Relaxed structures from a DFT study of a Ga dangling bond (backed by three As) near the interface of HfO2 on GaAs(110)

They can include metastable forms and reference structures, such as a clean host or a free molecule. Learned potentials proposed many of the starting structures, and made any amorphous part.

A reaction's end (As48Ga48H5Hf39O78, charge +1), relaxed in HSE06:
218
Lattice="11.3358 0 0 0 12.0234 0 -0.0142 0.5917 27.5038" pbc="T T T"
Ga 8.219 2.264 0.121
As 6.889 4.358 0.268
As 1.175 0.066 0.351
As 1.28 4.056 0.431
Ga 8.68 10.36 0.475
Ga 2.688 2.018 0.637
Ga 8.495 6.148 0.617
As 7.322 8.303 0.64
Ga 2.647 10.155 0.597
As 1.276 8.073 0.722
Ga 2.616 6.028 0.817
Ga 5.85 0.164 2.195
As 9.796 2.178 2.205
As 4.306 2.107 2.448
Ga 5.656 4.18 2.405
As 4.299 10.236 2.383
Ga 11.293 0.206 2.451
Ga 11.277 4.098 2.482
As 4.308 6.203 2.511
Ga 5.691 8.233 2.504
As 9.924 6.142 2.564
As 9.916 10.228 2.565
Ga 11.234 8.196 2.714
Ga 8.495 2.157 4.317
As 1.411 0.205 4.438
As 7.062 0.168 4.354
As 7.058 4.144 4.422
As 1.449 4.151 4.414
Ga 2.854 10.236 4.417
Ga 2.895 2.155 4.471
Ga 2.843 6.183 4.502
Ga 8.45 6.153 4.515
As 7.078 8.188 4.506
Ga 8.467 10.21 4.525
As 1.455 8.205 4.559
As 9.912 2.18 6.344
Ga 5.673 0.171 6.381
Ga 0.011 4.173 6.408
As 4.238 10.207 6.439
Ga 0.002 0.187 6.468
As 4.259 2.165 6.488
Ga 5.665 4.168 6.454
As 4.262 6.18 6.497
As 9.922 6.177 6.467
Ga 0 8.19 6.537
Ga 5.651 8.202 6.491
As 9.93 10.197 6.494
Ga 8.501 2.183 8.362
As 1.444 4.187 8.39
As 7.104 12.184 8.368
Ga 2.828 2.164 8.487
As 7.078 4.179 8.454
Ga 2.851 6.19 8.51
Ga 8.496 6.187 8.467
As 1.434 8.183 8.515
As 7.083 8.203 8.479
Ga 2.819 10.213 8.457
Ga 8.53 10.187 8.511
As 1.393 12.204 8.499
As 9.964 2.206 10.339
Ga 5.664 12.191 10.345
Ga 0.051 4.201 10.376
Ga 5.617 4.179 10.446
As 4.231 2.155 10.492
As 4.253 6.21 10.53
As 9.921 6.175 10.457
Ga 0.043 8.144 10.534
Ga 5.636 8.238 10.463
As 4.19 10.22 10.474
As 9.987 10.16 10.515
Ga 0.007 12.211 10.551
As 7.276 12.185 12.203
Ga 8.483 2.282 12.254
As 1.517 4.173 12.337
As 7.019 4.199 12.443
Ga 8.375 6.22 12.361
As 7.014 8.233 12.465
Ga 8.562 10.12 12.502
Ga 2.731 10.214 12.498
Ga 2.901 2.135 12.59
As 1.452 8.118 12.568
As 1.359 12.236 12.642
Ga 2.962 6.147 12.655
Ga 5.674 12.103 13.927
As 10.008 2.339 14.203
Ga 11.319 4.497 14.155
As 9.672 6.25 14.403
Ga 11.181 8.204 14.414
As 4.15 10.24 14.415
Ga 5.686 4.168 14.528
Ga 5.641 8.258 14.519
As 4.345 2.065 14.568
Ga 11.127 12.234 14.621
As 9.794 10.199 14.682
As 4.289 6.193 14.762
H 8.961 2.391 15.296
O 1.134 5.039 15.453
O 6.472 11.689 15.602
H 6.595 8.478 15.742
O 7.019 4.143 15.963
O 0.413 8.027 16.312
O 0.093 0.744 16.513
Hf 4.38 11.953 16.609
Hf 8.334 5.624 16.725
Hf 1.585 6.271 16.806
O 8.672 7.904 17.212
O 9.073 3.828 17.3
Hf 10.245 9.076 17.319
O 6.546 6.32 17.44
Hf 7.237 11.621 17.379
O 3.095 1.216 17.471
O 5.877 1.21 17.466
O 2.742 10.782 17.484
Hf 10.402 2.34 17.623
Hf 6.946 2.877 17.61
O 3.252 7.513 17.642
O 8.552 1.318 17.693
O 2.92 4.933 17.684
O 5.379 10.536 17.784
O 8.979 10.661 17.811
O 5.121 3.796 17.896
Hf 4.65 5.971 17.995
O 0.287 5.579 18.075
Hf 1.313 12.226 18.055
O 1.096 2.485 18.204
Hf 3.221 3.048 18.369
Hf 3.712 9.327 18.474
O 8.737 5.964 18.733
O 0.053 10.458 18.684
Hf 7.445 7.582 18.923
O 10.834 0.97 19.129
O 10.638 7.969 19.061
O 5.297 7.784 19.235
O 7.277 11.801 19.489
Hf 10.56 5.958 19.636
Hf 9.353 11.715 19.576
O 7.194 3.235 19.651
O 10.443 3.494 19.679
O 2.158 9.108 19.868
O 7.693 9.28 19.894
O 1.949 0.703 19.991
O 2.264 3.777 20.039
O 4.916 5.267 19.98
O 4.349 2.163 20.051
O 4.213 10.387 20.221
Hf 0.738 2.436 20.419
Hf 0.167 9.19 20.369
Hf 6.292 10.497 20.636
O 7.263 6.823 20.827
Hf 8.805 3.41 20.927
Hf 5.557 3.491 20.903
O 8.959 1.268 20.966
O 0.677 6.385 21.056
O 10.128 10.627 21.092
Hf 3.509 0.607 21.238
O 9.421 5.303 21.231
Hf 5.274 6.842 21.242
Hf 2.283 5.187 21.541
O 3.3 7.09 21.453
O 5.435 12.113 21.616
O 10.062 8.055 21.685
Hf 3.124 9.187 21.741
O 5.288 8.851 21.893
O 0.181 1.299 22.09
O 0.954 3.689 22.132
O 7.242 4.334 22.118
O 4.13 4.285 22.22
O 1.145 8.93 22.23
O 7.54 10.86 22.345
O 2.902 1.884 22.61
Hf 8.189 6.261 22.579
O 3.058 11.086 22.56
O 5.934 2.33 22.68
Hf 9.202 9.579 22.74
Hf 9.673 0.89 22.847
O 9.348 2.99 22.851
Hf 0.209 7.254 23.048
O 5.873 6.513 23.173
O 7.748 8.272 23.341
O 1.808 5.899 23.375
Hf 6.277 12.27 23.399
O 10.013 6.043 23.621
Hf 0.959 2.372 23.726
O 10.034 11.145 23.801
Hf 4.303 3.04 23.862
Hf 5.813 8.657 23.915
O 7.926 1.15 24.029
Hf 7.638 3.194 24.009
O 3.526 8.888 23.969
O 10.265 8.593 24.179
O 5.555 10.613 24.313
O 4.605 0.965 24.468
O 7.824 5.329 24.486
Hf 3.439 11.377 24.549
O 10.733 1.442 24.595
O 1.726 12.427 24.681
O 3.983 4.992 24.782
O 0.264 4.213 24.886
O 2.492 3.078 24.988
O 5.933 3.533 24.984
Hf 5.816 5.679 25.172
O 0.898 7.266 25.167
Hf 2.039 5.345 25.294
O 0.946 9.864 25.342
Hf 9.866 5.076 25.371
Hf 11.298 11.659 25.4
O 5.671 7.608 25.55
Hf 2.547 8.579 25.697
O 8.846 3.382 25.779
H 2.806 2.706 25.88
Hf 10.721 8.565 26.087
O 3.405 10.348 26.325
O 3.108 6.786 26.423
O 9.747 6.763 26.56
O 9.999 10.417 26.593
H 3.656 2.501 26.867
H 6.402 8.856 26.953
As 7.033 0.702 27.491

A reaction's end (As48Ga48H5Hf39O78, charge +1), relaxed in HSE06:
218
Lattice="11.3358 0 0 0 12.0234 0 -0.0142 0.5917 27.5038" pbc="T T T"
Ga 8.22 2.268 0.093
As 1.218 0.048 0.33
As 6.895 4.362 0.272
As 1.243 4.109 0.449
Ga 8.704 10.353 0.458
Ga 8.504 6.152 0.61
As 7.331 8.305 0.633
Ga 2.688 10.123 0.583
As 1.279 8.083 0.721
Ga 2.634 6.051 0.81
Ga 2.472 2.068 0.866
Ga 5.87 0.143 2.183
As 9.797 2.178 2.201
As 4.329 2.117 2.431
Ga 5.674 4.212 2.404
As 4.313 10.233 2.386
Ga 11.305 0.217 2.454
Ga 11.249 4.109 2.526
As 4.312 6.217 2.516
Ga 5.712 8.237 2.503
As 9.92 6.16 2.569
As 9.936 10.233 2.553
Ga 11.255 8.2 2.714
Ga 8.505 2.157 4.318
As 1.423 0.209 4.441
As 7.065 0.174 4.351
As 7.066 4.145 4.423
As 1.456 4.161 4.425
Ga 2.865 10.238 4.419
Ga 2.899 2.164 4.477
Ga 2.852 6.193 4.508
Ga 8.454 6.16 4.523
As 7.091 8.199 4.507
Ga 8.482 10.222 4.517
As 1.463 8.211 4.566
As 9.918 2.184 6.345
Ga 5.681 0.171 6.383
Ga 0.016 4.177 6.42
As 4.244 10.211 6.441
Ga 0.008 0.192 6.474
As 4.271 2.17 6.485
Ga 5.676 4.176 6.458
As 4.272 6.186 6.498
As 9.928 6.181 6.471
Ga 0.005 8.196 6.542
Ga 5.662 8.209 6.493
As 9.936 10.203 6.491
Ga 8.507 2.186 8.366
As 1.453 4.191 8.394
As 7.11 12.187 8.369
As 1.4 0.183 8.5
Ga 2.834 2.167 8.486
As 7.085 4.182 8.457
Ga 2.859 6.195 8.513
Ga 8.502 6.19 8.472
As 1.439 8.186 8.517
As 7.09 8.207 8.48
Ga 2.825 10.216 8.461
Ga 8.537 10.191 8.512
As 9.97 2.208 10.339
Ga 5.669 12.192 10.347
Ga 0.056 4.203 10.38
Ga 5.622 4.181 10.449
As 4.236 2.157 10.489
As 4.258 6.213 10.53
As 9.927 6.177 10.458
Ga 0.048 8.146 10.539
Ga 5.641 8.241 10.465
As 4.194 10.223 10.476
As 9.992 10.162 10.514
Ga 0.012 12.212 10.556
As 7.282 12.187 12.202
Ga 8.488 2.284 12.255
As 1.522 4.174 12.336
As 7.023 4.199 12.443
Ga 8.379 6.219 12.363
As 7.02 8.234 12.463
Ga 8.567 10.123 12.503
Ga 2.732 10.215 12.503
Ga 2.904 2.134 12.59
As 1.455 8.119 12.57
As 1.36 12.237 12.646
Ga 2.966 6.147 12.658
Ga 5.679 12.103 13.928
As 10.011 2.345 14.201
Ga 11.324 4.5 14.154
As 9.674 6.249 14.403
Ga 11.181 8.203 14.417
As 4.158 10.239 14.412
Ga 5.69 4.165 14.531
Ga 5.644 8.254 14.517
As 4.348 2.063 14.562
Ga 11.122 12.239 14.629
As 9.795 10.2 14.678
As 4.294 6.189 14.758
H 8.965 2.405 15.294
O 1.147 5.051 15.441
O 6.476 11.692 15.6
H 6.601 8.475 15.736
O 7.02 4.136 15.961
O 0.41 8.028 16.31
O 0.087 0.746 16.513
Hf 4.376 11.953 16.612
Hf 8.332 5.621 16.728
Hf 1.579 6.269 16.814
O 8.668 7.902 17.207
O 9.064 3.825 17.307
Hf 10.242 9.075 17.321
O 6.541 6.313 17.436
Hf 7.235 11.62 17.38
O 3.089 1.215 17.466
O 5.87 1.207 17.467
O 2.741 10.781 17.479
Hf 10.399 2.344 17.639
Hf 6.935 2.876 17.618
O 3.249 7.507 17.631
O 8.546 1.317 17.7
O 2.906 4.933 17.696
O 5.377 10.531 17.777
O 8.979 10.662 17.811
O 5.107 3.795 17.873
Hf 4.645 5.959 18.001
O 0.265 5.568 18.062
Hf 1.308 12.223 18.056
O 1.09 2.481 18.206
Hf 3.213 3.043 18.377
Hf 3.708 9.32 18.465
O 8.732 5.964 18.733
O 0.061 10.448 18.672
Hf 7.436 7.58 18.917
O 10.829 0.962 19.132
O 10.637 7.962 19.054
O 5.287 7.77 19.231
O 7.269 11.802 19.489
Hf 10.557 5.952 19.637
Hf 9.341 11.719 19.58
O 7.172 3.231 19.658
O 10.435 3.484 19.68
O 2.157 9.094 19.858
O 7.682 9.281 19.882
O 1.943 0.698 19.987
O 4.344 2.157 20.048
O 2.256 3.77 20.046
O 4.911 5.248 19.984
O 4.21 10.378 20.212
Hf 0.732 2.428 20.436
Hf 0.166 9.183 20.362
Hf 6.284 10.493 20.635
O 7.258 6.825 20.819
Hf 8.79 3.407 20.922
Hf 5.539 3.473 20.944
O 8.956 1.269 20.975
O 0.673 6.379 21.056
O 10.124 10.616 21.076
Hf 3.504 0.599 21.236
O 9.411 5.298 21.224
Hf 5.269 6.828 21.236
O 3.297 7.08 21.454
Hf 2.28 5.171 21.554
O 5.431 12.113 21.612
O 10.057 8.053 21.677
Hf 3.122 9.174 21.729
O 5.285 8.843 21.882
O 0.186 1.299 22.095
O 0.943 3.69 22.138
O 7.225 4.336 22.112
O 4.114 4.274 22.236
O 1.142 8.927 22.223
O 7.526 10.846 22.341
O 2.907 1.866 22.605
Hf 8.183 6.263 22.568
O 3.057 11.07 22.553
O 5.941 2.322 22.705
Hf 9.198 9.584 22.724
Hf 9.688 0.922 22.859
O 9.325 3.004 22.856
Hf 0.205 7.253 23.046
O 5.884 6.516 23.166
O 7.752 8.269 23.334
O 1.798 5.906 23.382
Hf 6.272 12.272 23.399
O 10 6.056 23.613
Hf 1 2.396 23.761
O 10.042 11.152 23.782
Hf 4.239 3.04 23.926
Hf 5.819 8.657 23.901
O 7.923 1.143 24.037
Hf 7.596 3.183 23.992
O 3.528 8.872 23.956
O 10.256 8.606 24.172
O 5.553 10.606 24.31
O 4.597 0.942 24.477
O 7.821 5.317 24.471
Hf 3.436 11.35 24.54
O 10.745 1.448 24.612
O 1.736 12.412 24.684
O 4.014 5.042 24.768
O 2.477 3.178 24.917
O 0.219 4.219 24.901
O 5.92 3.535 25.01
Hf 5.827 5.69 25.161
O 0.881 7.274 25.169
Hf 2.049 5.247 25.265
O 0.959 9.857 25.338
Hf 9.833 5.078 25.356
Hf 11.3 11.651 25.364
O 5.675 7.62 25.546
Hf 2.548 8.533 25.669
O 8.823 3.377 25.787
Hf 10.731 8.559 26.067
O 3.411 10.309 26.321
O 3.091 6.752 26.432
H 4.007 2.04 26.618
O 9.742 6.763 26.561
O 10.015 10.427 26.588
H 4.534 2.464 26.942
H 6.41 8.851 26.947
As 7.054 0.693 27.489
